Relaxed crystal structures

ScInTe2 (I4/mcm), relaxed in r2SCAN+rVV10:
{"group": "I4/mcm", "cell": {"a": 8.444, "c": 7.308}, "sites": [["In", "4a", 0, 0, 0.25], ["Sc", "4b", 0, 0.5, 0.25], ["Te", "8h", 0.1782, 0.6782, 0]]}

Cs2Sc11In6 (R-3m), relaxed in r2SCAN+rVV10:
{"group": "R-3m", "cell": {"a": 5.025, "c": 79.573}, "sites": [["Sc", "3a", 0, 0, 0], ["Sc", "6c", 0, 0, 0.0395], ["Sc", "6c", 0, 0, 0.0796], ["Sc", "6c", 0, 0, 0.6859], ["Sc", "6c", 0, 0, 0.3932], ["Sc", "6c", 0, 0, 0.7626], ["In", "6c", 0, 0, 0.3533], ["In", "6c", 0, 0, 0.7249], ["In", "6c", 0, 0, 0.4318], ["Cs", "6c", 0, 0, 0.1349]]}

Rb4Sc19In10 (P-3m1), relaxed in r2SCAN+rVV10:
{"group": "P-3m1", "cell": {"a": 5.021, "c": 46.314}, "sites": [["Sc", "1a", 0, 0, 0], ["Sc", "2c", 0, 0, 0.0677], ["Sc", "2c", 0, 0, 0.1352], ["Sc", "2c", 0, 0, 0.2033], ["Sc", "2c", 0, 0, 0.2719], ["Sc", "2d", "1/3", "2/3", 0.9663], ["Sc", "2d", "1/3", "2/3", 0.1016], ["Sc", "2d", "1/3", "2/3", 0.8315], ["Sc", "2d", "1/3", "2/3", 0.2381], ["Sc", "2d", "1/3", "2/3", 0.6998], ["In", "2d", "1/3", "2/3", 0.0339], ["In", "2d", "1/3", "2/3", 0.8987], ["In", "2d", "1/3", "2/3", 0.1694], ["In", "2d", "1/3", "2/3", 0.7647], ["In", "2d", "1/3", "2/3", 0.3044], ["Rb", "2c", 0, 0, 0.3626], ["Rb", "2d", "1/3", "2/3", 0.455]]}
